Relaxed structures: BN on PtTeS

In the stack, the two sheets are strained by up to about 3% to share a cell.

The stack (B9N9Pt4S4Te4), relaxed in r2SCAN+rVV10:
30
Lattice="7.5077 0 0 -3.7539 6.5019 0 0 0 20.0531" pbc="T T F"
Te 1.877 1.083 7.001
Te 5.631 1.082 7.001
Te 0.001 4.335 7
Te 3.753 4.336 7
Pt 0 0 8.446
Pt 3.754 0 8.444
Pt -1.877 3.251 8.441
Pt 1.877 3.251 8.444
S -0.002 2.17 9.654
S 3.756 2.169 9.657
S -1.876 5.415 9.654
S 1.876 5.418 9.657
B 5.315 0.17 13.047
N 5.316 1.614 13.048
B -0.941 2.337 13.05
B 4.063 2.337 13.043
N -0.941 3.782 13.048
N 1.561 3.782 13.048
N 4.064 3.783 13.047
B -2.193 4.505 13.05
B 0.31 4.504 13.045
B 2.813 4.505 13.047
N 0.31 5.95 13.049
B 0.31 0.17 13.062
B 2.812 0.17 13.054
N 0.31 1.614 13.07
N 2.812 1.614 13.056
B 1.561 2.337 13.054
N -2.193 5.95 13.07
N 2.813 5.95 13.057
